Relaxed point defects in Bi2Ir2O7 (Fd-3m)

Each is one defect in a periodic cell, named by the atoms that it adds and removes. Nearby atoms may have rearranged, and its site needn't be the most stable one. Unless it was free, the lattice is the bulk crystal's, which may come from another functional.

One O vacancy (Bi16Ir16O55), relaxed in r2SCAN:
87
Lattice="0 10.3335 0 -10.3335 0 0 0 0 10.3335" pbc="T T T"
Bi -5.19 5.143 0.023
Bi -2.56 7.774 0.023
Bi -10.267 0.066 0.066
Bi -7.816 2.517 0.066
O -1.275 3.858 0.853
O -6.475 9.058 0.853
O -5.987 1.292 1.292
O -1.763 1.292 1.292
O -3.875 3.44 1.292
O -9.042 4.346 1.292
O -6.894 6.458 1.292
O -3.875 6.458 1.292
O -0.856 6.458 1.292
O -9.042 8.571 1.292
O -3.875 9.477 1.292
O -6.475 3.858 1.731
O -1.275 9.058 1.731
Bi -7.816 0.066 2.517
Bi -10.267 2.517 2.517
Ir -5.161 2.588 2.588
Bi -2.56 5.143 2.56
Ir -7.746 5.173 2.588
Ir -0.004 7.744 2.588
Bi -5.19 7.774 2.56
Ir -2.589 10.329 2.588
O -3.875 1.292 3.44
O -9.042 6.458 3.44
O -1.139 3.723 3.723
O -6.611 9.194 3.723
O -1.275 0.853 3.858
O -6.475 1.731 3.858
O -8.603 3.858 3.858
O -4.327 3.881 3.881
O -6.453 6.007 3.881
O -1.297 6.91 3.881
O -3.424 9.036 3.881
O -9.481 9.058 3.858
O -9.042 1.292 4.346
O -3.875 6.458 4.341
Bi -5.19 0.023 5.143
Bi -2.56 2.56 5.143
Bi -10.31 5.143 5.143
Bi -7.774 7.774 5.143
Ir -7.746 2.588 5.173
Ir -5.157 5.176 5.176
Ir -2.593 7.741 5.176
Ir -0.004 10.329 5.173
O -6.453 3.881 6.007
O -1.297 9.036 6.007
O -6.894 1.292 6.458
O -3.875 1.292 6.458
O -0.856 1.292 6.458
O -9.042 3.44 6.458
O -3.875 4.341 6.458
O -9.042 6.458 6.458
O -5.992 6.458 6.458
O -1.758 6.458 6.458
O -3.875 8.576 6.458
O -9.042 9.477 6.458
O -1.297 3.881 6.91
O -6.453 9.036 6.91
Ir -0.004 2.588 7.744
Ir -2.593 5.176 7.741
Ir -5.157 7.741 7.741
Ir -7.746 10.329 7.744
Bi -2.56 0.023 7.774
Bi -5.19 2.56 7.774
Bi -7.774 5.143 7.774
Bi -10.31 7.774 7.774
O -9.042 1.292 8.571
O -3.875 6.458 8.576
O -3.424 3.881 9.036
O -1.297 6.007 9.036
O -6.453 6.91 9.036
O -4.327 9.036 9.036
O -6.475 0.853 9.058
O -1.275 1.731 9.058
O -9.481 3.858 9.058
O -8.603 9.058 9.058
O -6.611 3.723 9.194
O -1.139 9.194 9.194
O -3.875 1.292 9.477
O -9.042 6.458 9.477
Ir -2.589 2.588 10.329
Ir -0.004 5.173 10.329
Ir -7.746 7.744 10.329
Ir -5.161 10.329 10.329
